Relaxed structures: RbBa2O6At

In RbBa2O6At, every Rb atom was replaced by K or Cs. Each began in the structure of RbBa2O6At, and the atoms and the lattice relaxed within its symmetry.

RbBa2O6At (R-3), relaxed in BEEF-vdW (VASP):
{"group": "R-3", "cell": {"a": 6.626, "c": 15.244}, "sites": [["At", "3b", 0, 0, 0.5], ["Ba", "6c", 0, 0, 0.2617], ["O", "18f", 0.0289, 0.7683, 0.5776], ["Rb", "3a", 0, 0, 0]]}

RbBa2O6At (R-3), relaxed in HISS (our DFT code):
{"group": "R-3", "cell": {"a": 6.495, "c": 14.911}, "sites": [["At", "3b", 0, 0, 0.5], ["Ba", "6c", 0, 0, 0.2608], ["O", "18f", 0.0306, 0.7715, 0.5769], ["Rb", "3a", 0, 0, 0]]}

KBa2O6At (R-3), relaxed in PBEsol (our DFT code):
{"group": "R-3", "cell": {"a": 6.356, "c": 14.706}, "sites": [["At", "3b", 0, 0, 0.5], ["Ba", "6c", 0, 0, 0.2564], ["K", "3a", 0, 0, 0], ["O", "18f", 0.0542, 0.6123, 0.2458]]}

KBa2O6At (R-3), relaxed in HSE06 (our DFT code):
{"group": "R-3", "cell": {"a": 6.38, "c": 14.873}, "sites": [["At", "3b", 0, 0, 0.5], ["Ba", "6c", 0, 0, 0.2561], ["K", "3a", 0, 0, 0], ["O", "18f", 0.0514, 0.7767, 0.5772]]}

KBa2O6At (R-3), relaxed in HISS (our DFT code):
{"group": "R-3", "cell": {"a": 6.339, "c": 14.774}, "sites": [["At", "3b", 0, 0, 0.5], ["Ba", "6c", 0, 0, 0.2552], ["K", "3a", 0, 0, 0], ["O", "18f", 0.0542, 0.7793, 0.5768]]}

CsBa2O6At (R-3), relaxed in PBEsol (our DFT code):
{"group": "R-3", "cell": {"a": 6.666, "c": 15.152}, "sites": [["At", "3b", 0, 0, 0.5], ["Ba", "6c", 0, 0, 0.2678], ["Cs", "3a", 0, 0, 0], ["O", "18f", 0.003, 0.7584, 0.5784]]}

CsBa2O6At (R-3), relaxed in BEEF-vdW (VASP):
{"group": "R-3", "cell": {"a": 6.803, "c": 15.498}, "sites": [["At", "3b", 0, 0, 0.5], ["Ba", "6c", 0, 0, 0.2686], ["Cs", "3a", 0, 0, 0], ["O", "18f", 0.0009, 0.2406, 0.4228]]}

CsBa2O6At (R-3), relaxed in HSE06 (our DFT code):
{"group": "R-3", "cell": {"a": 6.707, "c": 15.328}, "sites": [["At", "3b", 0, 0, 0.5], ["Ba", "6c", 0, 0, 0.2694], ["Cs", "3a", 0, 0, 0], ["O", "18f", 0.0031, 0.2405, 0.4233]]}

CsBa2O6At (R-3), relaxed in HISS (our DFT code):
{"group": "R-3", "cell": {"a": 6.671, "c": 15.219}, "sites": [["At", "3b", 0, 0, 0.5], ["Ba", "6c", 0, 0, 0.2685], ["Cs", "3a", 0, 0, 0], ["O", "18f", 0.0008, 0.2384, 0.4237]]}

CsBa2O6At (R-3), held on the lattice of RbBa2O6At, relaxed in r2SCAN (our DFT code):
{"group": "R-3", "cell": {"a": 6.531, "c": 14.949}, "sites": [["At", "3b", 0, 0, 0.5], ["Ba", "6c", 0, 0, 0.2607], ["Cs", "3a", 0, 0, 0], ["O", "18f", 0.0174, 0.7627, 0.5776]]}

CsBa2O6At (R-3), held on the lattice of RbBa2O6At, relaxed in PBEsol (our DFT code):
{"group": "R-3", "cell": {"a": 6.505, "c": 14.871}, "sites": [["At", "3b", 0, 0, 0.5], ["Ba", "6c", 0, 0, 0.2619], ["Cs", "3a", 0, 0, 0], ["O", "18f", 0.0173, 0.7608, 0.5787]]}

CsBa2O6At (R-3), held on the lattice of RbBa2O6At, relaxed in HSE06 (our DFT code):
{"group": "R-3", "cell": {"a": 6.539, "c": 15.029}, "sites": [["At", "3b", 0, 0, 0.5], ["Ba", "6c", 0, 0, 0.2638], ["Cs", "3a", 0, 0, 0], ["O", "18f", 0.0113, 0.7616, 0.577]]}

CsBa2O6At (R-3), held on the lattice of RbBa2O6At, relaxed in HISS (our DFT code):
{"group": "R-3", "cell": {"a": 6.499, "c": 14.919}, "sites": [["At", "3b", 0, 0, 0.5], ["Ba", "6c", 0, 0, 0.2627], ["Cs", "3a", 0, 0, 0], ["O", "18f", 0.013, 0.7634, 0.5766]]}
